Relaxed point defects in IrRuTeS2Sb (P21)

Each is one defect in a periodic cell, named by the atoms that it adds and removes. Nearby atoms may have rearranged, and its site needn't be the most stable one. Unless it was free, the lattice is the bulk crystal's, which may come from another functional.

One Te vacancy (Ir12Ru12S24Sb12Te11), relaxed in r2SCAN+rVV10:
71
Lattice="-6.1024 6.0445 -6.0759 -6.1024 -6.0445 -6.0759 6.289 0 24.212" pbc="T T T"
S -11.469 -0.633 -11.338
S -9.869 0.714 -8.325
Te -8.392 -0.741 -6.857
S -5.39 -0.712 -5.273
Ir -6.317 -2.869 -4.607
Ir -6.173 3.116 -4.64
Ru -9.171 -0.095 -4.485
Sb -6.822 0.746 -3.828
Sb -5.312 -2.278 -2.295
S -3.751 0.718 -2.273
Sb -5.3 3.769 -2.288
Ru -2.976 -3.128 -1.62
Ru -2.943 2.962 -1.628
Ir -5.963 0.084 -1.472
Te -2.3 -0.763 -0.81
Te -8.331 -0.748 -0.807
S -6.744 2.331 -0.848
Te -3.747 -3.772 0.745
Te -3.742 2.259 0.732
S -5.336 -0.705 0.786
Ir -6.124 -2.945 1.433
Ir -6.106 3.101 1.403
Ru -3.091 -0.092 1.569
S -2.284 -2.305 2.219
Sb -6.773 0.737 2.224
Sb -0.752 0.759 2.255
S -2.284 3.729 2.275
S -3.689 -5.326 3.8
Sb -5.247 -2.292 3.782
S -3.696 0.71 3.788
Sb -5.243 3.756 3.759
Ru -2.888 -3.108 4.436
Ru -2.878 2.94 4.42
Ir -5.91 0.081 4.581
Ir 0.128 0.086 4.614
Te -2.244 -0.749 5.267
S -0.65 2.324 5.251
Te -3.676 -3.77 6.8
S -5.279 -0.706 6.839
Te -3.691 2.263 6.797
S 0.775 -0.7 6.86
Ru -3.026 -0.088 7.63
S -2.217 -2.303 8.265
Sb -0.678 0.73 8.309
S -2.244 3.759 8.3
S -3.633 0.743 9.87
Ru -2.778 2.985 10.371
Ru -2.835 -3.096 10.471
Ir -5.841 0.095 10.628
Ir 0.202 0.074 10.657
S -0.588 -3.719 11.274
Te -2.17 -0.751 11.321
S -0.599 2.306 11.296
S 0.843 -0.701 12.907
Ir 0.045 -2.937 13.527
Ir 0.057 3.089 13.522
Ru -2.917 -0.182 13.718
Ru 3.084 -0.092 13.712
S -2.267 3.604 14.174
Sb -0.634 -5.319 14.345
S -2.141 -2.26 14.297
Sb -0.608 0.739 14.35
Sb 0.939 -2.266 15.868
S 2.47 0.734 15.915
Sb 0.904 3.77 15.867
Ir 0.265 0.093 16.693
S -0.533 2.335 17.317
S -0.46 -3.704 17.353
Te 3.93 -0.747 17.381
Te 2.482 2.271 18.909
Ru 3.122 -0.079 19.732
